Relaxed structures from a DFT study of CCC adsorbed on Ni-terminated δ-Ni2Si(100) (axes b < a < c)

They can include metastable forms and reference structures, such as a clean host or a free molecule. Learned potentials proposed many of the starting structures, and made any amorphous part.

A slab (C3Ni48Si24), relaxed in rev-vdW-DF2 with the first 32 atoms held:
75
Lattice="10.2355 0 0 -0.551 10.2207 0 0 0 22.5" pbc="T T F"
Ni 0.311 1.679 6
Ni 7.85 4.234 6
Ni 5.154 6.789 6
Ni 2.457 9.344 6
Ni 4.737 0.949 6.646
Ni 2.041 3.504 6.646
Ni 9.58 6.059 6.646
Ni 6.883 8.614 6.646
Si 9.008 0.055 6.872
Si 6.311 2.61 6.872
Si 3.615 5.165 6.872
Si 0.918 7.72 6.872
Si 2.542 1.332 7.232
Si -0.155 3.887 7.232
Si 7.384 6.443 7.232
Si 4.687 8.998 7.232
Ni 8.507 2.226 7.459
Ni 5.81 4.782 7.459
Ni 3.114 7.337 7.459
Ni 0.417 9.892 7.459
Ni 6.777 0.401 8.104
Ni 4.081 2.956 8.104
Ni 1.384 5.511 8.104
Ni 8.923 8.067 8.104
Ni 0.762 2.154 8.508
Ni 8.3 4.709 8.508
Ni 5.604 7.264 8.508
Ni 2.907 9.819 8.508
Ni 9.268 0.329 9.154
Ni 6.571 2.884 9.154
Ni 3.874 5.439 9.154
Ni 1.178 7.994 9.154
Si 2.297 3.773 9.335
Si 9.84 6.334 9.345
Si 7.138 8.885 9.335
Si 4.994 1.22 9.367
Si 8.746 2.466 9.781
Si 6.036 5.034 9.781
Si 3.332 7.578 9.776
Si 0.646 10.123 9.776
Ni 0.074 4.133 9.909
Ni 7.617 6.684 9.909
Ni 2.789 1.583 9.966
Ni 4.925 9.258 9.965
Ni 1.783 5.925 10.528
Ni 9.314 8.488 10.528
Ni 7.213 0.848 10.559
Ni 4.503 3.415 10.559
Ni 7.892 4.278 11.033
Ni 2.515 9.406 11.013
Ni 0.373 1.71 11.056
Ni 5.181 6.853 11.056
Ni 4.747 0.959 11.608
Ni 2.053 3.473 11.57
Ni 9.552 6.03 11.574
Ni 6.851 8.625 11.57
Si 6.335 2.635 12.038
Ni 8.529 2.208 12.22
Si -0.14 3.869 12.241
Ni 5.791 4.803 12.22
Si 3.548 5.128 12.231
Si 7.364 6.456 12.241
Ni 3.019 7.29 12.17
Ni 0.375 9.795 12.17
Si 8.424 10.207 12.231
Si 2.387 1.279 12.289
Si 0.815 7.612 12.327
Si 4.643 8.84 12.289
Ni 1.35 5.452 12.902
Ni 8.865 8.03 12.902
Ni 6.838 0.476 12.956
Ni 4.152 3.021 12.955
C 3.443 1.491 13.817
C 4.8 9.903 13.819
C 4.406 0.597 13.947

A slab (C3Ni48Si24), relaxed in rev-vdW-DF2 with the first 32 atoms held:
75
Lattice="10.2355 0 0 -0.551 10.2207 0 0 0 22.5" pbc="T T F"
Ni 0.311 1.679 6
Ni 7.85 4.234 6
Ni 5.154 6.789 6
Ni 2.457 9.344 6
Ni 4.737 0.949 6.646
Ni 2.041 3.504 6.646
Ni 9.58 6.059 6.646
Ni 6.883 8.614 6.646
Si 9.008 0.055 6.872
Si 6.311 2.61 6.872
Si 3.615 5.165 6.872
Si 0.918 7.72 6.872
Si 2.542 1.332 7.232
Si -0.155 3.887 7.232
Si 7.384 6.443 7.232
Si 4.687 8.998 7.232
Ni 8.507 2.226 7.459
Ni 5.81 4.782 7.459
Ni 3.114 7.337 7.459
Ni 0.417 9.892 7.459
Ni 6.777 0.401 8.104
Ni 4.081 2.956 8.104
Ni 1.384 5.511 8.104
Ni 8.923 8.067 8.104
Ni 0.762 2.154 8.508
Ni 8.3 4.709 8.508
Ni 5.604 7.264 8.508
Ni 2.907 9.819 8.508
Ni 9.268 0.329 9.154
Ni 6.571 2.884 9.154
Ni 3.874 5.439 9.154
Ni 1.178 7.994 9.154
Si 2.306 3.761 9.324
Si 9.831 6.324 9.337
Si 7.125 8.893 9.324
Si 4.992 1.218 9.363
Si 8.737 2.494 9.785
Si 6.064 5.025 9.785
Si 3.362 7.593 9.754
Si 0.66 10.154 9.754
Ni 0.098 4.146 9.922
Ni 7.629 6.709 9.922
Ni 2.78 1.573 9.951
Ni 4.915 9.249 9.951
Ni 7.163 0.883 10.531
Ni 4.541 3.367 10.531
Ni 1.879 5.939 10.555
Ni 9.323 8.584 10.555
Ni 7.978 4.369 11.045
Ni 0.329 1.653 11.053
Ni 5.127 6.805 11.053
Ni 2.436 9.322 11.056
Ni 4.672 0.88 11.607
Ni 2.002 3.458 11.55
Ni 9.631 6.113 11.605
Ni 6.839 8.573 11.55
Si 0.939 7.742 11.819
Si 8.893 0.061 12.064
Si 3.627 5.051 12.064
Ni 8.449 2.273 12.196
Ni 5.86 4.726 12.196
Si 2.486 1.293 12.299
Si 6.198 2.491 12.328
Si -0.13 3.899 12.268
Si 7.394 6.468 12.268
Si 4.651 8.94 12.299
Ni 3.121 7.25 12.524
Ni 0.33 9.895 12.524
Ni 6.746 0.333 12.879
Ni 4.015 2.922 12.879
Ni 1.509 5.421 13.007
Ni 8.826 8.187 13.007
C 1.928 6.971 13.973
C 0.116 8.689 13.973
C 1.056 7.866 14.394

A slab (C3Ni48Si24), relaxed in rev-vdW-DF2 with the first 32 atoms held:
75
Lattice="10.2355 0 0 -0.551 10.2207 0 0 0 22.5" pbc="T T F"
Ni 0.311 1.679 6
Ni 7.85 4.234 6
Ni 5.154 6.789 6
Ni 2.457 9.344 6
Ni 4.737 0.949 6.646
Ni 2.041 3.504 6.646
Ni 9.58 6.059 6.646
Ni 6.883 8.614 6.646
Si 9.008 0.055 6.872
Si 6.311 2.61 6.872
Si 3.615 5.165 6.872
Si 0.918 7.72 6.872
Si 2.542 1.332 7.232
Si -0.155 3.887 7.232
Si 7.384 6.443 7.232
Si 4.687 8.998 7.232
Ni 8.507 2.226 7.459
Ni 5.81 4.782 7.459
Ni 3.114 7.337 7.459
Ni 0.417 9.892 7.459
Ni 6.777 0.401 8.104
Ni 4.081 2.956 8.104
Ni 1.384 5.511 8.104
Ni 8.923 8.067 8.104
Ni 0.762 2.154 8.508
Ni 8.3 4.709 8.508
Ni 5.604 7.264 8.508
Ni 2.907 9.819 8.508
Ni 9.268 0.329 9.154
Ni 6.571 2.884 9.154
Ni 3.874 5.439 9.154
Ni 1.178 7.994 9.154
Si 9.821 6.316 9.261
Si 5.004 1.22 9.364
Si 2.301 3.762 9.354
Si 7.135 8.917 9.42
Si 3.376 7.602 9.714
Si 8.745 2.44 9.807
Si 6.029 5.042 9.809
Si 0.637 10.163 9.786
Ni 2.792 1.587 9.938
Ni 0.086 4.132 9.908
Ni 7.603 6.706 9.918
Ni 4.928 9.246 9.981
Ni 4.498 3.4 10.533
Ni 1.926 5.924 10.546
Ni 7.146 0.873 10.555
Ni 9.3 8.559 10.555
Ni 0.408 1.752 11.033
Ni 2.491 9.347 11.019
Ni 7.859 4.193 11.062
Ni 5.027 6.858 11.153
Ni 9.536 5.971 11.469
Ni 4.696 0.932 11.599
Ni 2.006 3.57 11.621
Si 0.897 7.664 11.611
Ni 6.912 8.608 11.685
Ni 8.536 2.09 12.244
Ni 5.754 4.753 12.219
Si 7.329 6.372 12.207
Si 2.527 1.379 12.273
Si 6.277 2.553 12.264
Si -0.178 3.862 12.269
Si 3.528 5.17 12.255
Si 4.654 8.985 12.315
Ni 0.397 9.9 12.284
Ni 2.982 7.412 12.642
Ni 6.703 0.393 12.943
Ni 4.058 2.961 12.898
Ni 8.96 7.795 12.933
Si 8.354 10.127 12.903
Ni 1.255 5.679 12.986
C 1.36 7.488 13.686
C 0.422 8.458 13.912
C 9.659 9.346 13.999

A slab (C3Ni48Si24), relaxed in rev-vdW-DF2 with the first 32 atoms held:
75
Lattice="10.2355 0 0 -0.551 10.2207 0 0 0 22.5" pbc="T T F"
Ni 0.311 1.679 6
Ni 7.85 4.234 6
Ni 5.154 6.789 6
Ni 2.457 9.344 6
Ni 4.737 0.949 6.646
Ni 2.041 3.504 6.646
Ni 9.58 6.059 6.646
Ni 6.883 8.614 6.646
Si 9.008 0.055 6.872
Si 6.311 2.61 6.872
Si 3.615 5.165 6.872
Si 0.918 7.72 6.872
Si 2.542 1.332 7.232
Si -0.155 3.887 7.232
Si 7.384 6.443 7.232
Si 4.687 8.998 7.232
Ni 8.507 2.226 7.459
Ni 5.81 4.782 7.459
Ni 3.114 7.337 7.459
Ni 0.417 9.892 7.459
Ni 6.777 0.401 8.104
Ni 4.081 2.956 8.104
Ni 1.384 5.511 8.104
Ni 8.923 8.067 8.104
Ni 0.762 2.154 8.508
Ni 8.3 4.709 8.508
Ni 5.604 7.264 8.508
Ni 2.907 9.819 8.508
Ni 9.268 0.329 9.154
Ni 6.571 2.884 9.154
Ni 3.874 5.439 9.154
Ni 1.178 7.994 9.154
Si 2.306 3.768 9.343
Si 9.826 6.326 9.286
Si 7.128 8.896 9.348
Si 4.998 1.218 9.359
Si 3.365 7.599 9.724
Si 8.736 2.476 9.788
Si 6.041 5.023 9.792
Si 0.644 10.139 9.785
Ni 2.777 1.578 9.944
Ni 0.094 4.151 9.91
Ni 7.609 6.691 9.919
Ni 4.924 9.247 9.959
Ni 7.194 0.854 10.54
Ni 4.517 3.379 10.535
Ni 1.907 5.963 10.583
Ni 9.268 8.546 10.556
Ni 0.349 1.733 11.034
Ni 7.916 4.29 11.061
Ni 5.079 6.822 11.077
Ni 2.514 9.327 11.053
Ni 9.598 6.065 11.507
Ni 4.706 0.915 11.594
Ni 1.996 3.507 11.589
Ni 6.854 8.555 11.586
Si 0.926 7.731 11.788
Si 3.58 5.09 12.147
Ni 8.479 2.196 12.223
Si -0.18 3.881 12.231
Ni 5.807 4.739 12.213
Si 7.361 6.417 12.237
Ni 0.376 9.882 12.21
Si 8.365 10.189 12.236
Si 2.521 1.319 12.275
Si 6.24 2.523 12.292
Si 4.669 8.964 12.301
Ni 3.113 7.307 12.611
Ni 6.741 0.352 12.898
Ni 4.035 2.931 12.891
Ni 1.361 5.505 13.011
Ni 8.926 7.975 12.986
C 2.153 6.974 14.104
C -0.281 7.369 14.279
C 0.918 6.914 14.582

A slab (C3Ni48Si24), relaxed in rev-vdW-DF2 with the first 32 atoms held:
75
Lattice="10.2355 0 0 -0.551 10.2207 0 0 0 22.5" pbc="T T F"
Ni 0.311 1.679 6
Ni 7.85 4.234 6
Ni 5.154 6.789 6
Ni 2.457 9.344 6
Ni 4.737 0.949 6.646
Ni 2.041 3.504 6.646
Ni 9.58 6.059 6.646
Ni 6.883 8.614 6.646
Si 9.008 0.055 6.872
Si 6.311 2.61 6.872
Si 3.615 5.165 6.872
Si 0.918 7.72 6.872
Si 2.542 1.332 7.232
Si -0.155 3.887 7.232
Si 7.384 6.443 7.232
Si 4.687 8.998 7.232
Ni 8.507 2.226 7.459
Ni 5.81 4.782 7.459
Ni 3.114 7.337 7.459
Ni 0.417 9.892 7.459
Ni 6.777 0.401 8.104
Ni 4.081 2.956 8.104
Ni 1.384 5.511 8.104
Ni 8.923 8.067 8.104
Ni 0.762 2.154 8.508
Ni 8.3 4.709 8.508
Ni 5.604 7.264 8.508
Ni 2.907 9.819 8.508
Ni 9.268 0.329 9.154
Ni 6.571 2.884 9.154
Ni 3.874 5.439 9.154
Ni 1.178 7.994 9.154
Si 4.989 1.228 9.333
Si 2.299 3.775 9.339
Si 9.835 6.327 9.322
Si 7.142 8.88 9.316
Si 8.73 2.468 9.781
Si 6.032 5.023 9.777
Si 3.355 7.569 9.792
Si 0.649 10.135 9.776
Ni 2.767 1.573 9.926
Ni 0.082 4.13 9.915
Ni 4.928 9.252 9.899
Ni 7.623 6.697 9.96
Ni 4.467 3.381 10.518
Ni 1.81 5.956 10.543
Ni 7.177 0.855 10.576
Ni 9.368 8.512 10.563
Ni 2.495 9.366 11.042
Ni 0.34 1.722 11.05
Ni 7.885 4.282 11.051
Ni 5.237 6.847 11.074
Ni 6.923 8.61 11.526
Ni 4.719 0.911 11.565
Ni 2.011 3.484 11.57
Ni 9.573 6.062 11.551
Si 8.995 0.059 12.041
Ni 8.47 2.229 12.231
Si 6.222 2.518 12.222
Si -0.173 3.891 12.244
Ni 5.719 4.692 12.168
Ni 3.125 7.295 12.242
Si 0.901 7.658 12.174
Si 4.679 8.98 12.199
Ni 0.41 9.868 12.228
Si 2.523 1.315 12.253
Si 3.516 5.074 12.298
Si 7.362 6.225 12.292
Ni 4.025 2.897 12.899
Ni 1.339 5.484 12.904
Ni 6.756 0.33 12.999
Ni 8.962 8.046 12.967
C 7.688 6.958 13.954
C 7.336 8.205 14.23
C 6.86 9.431 14.204
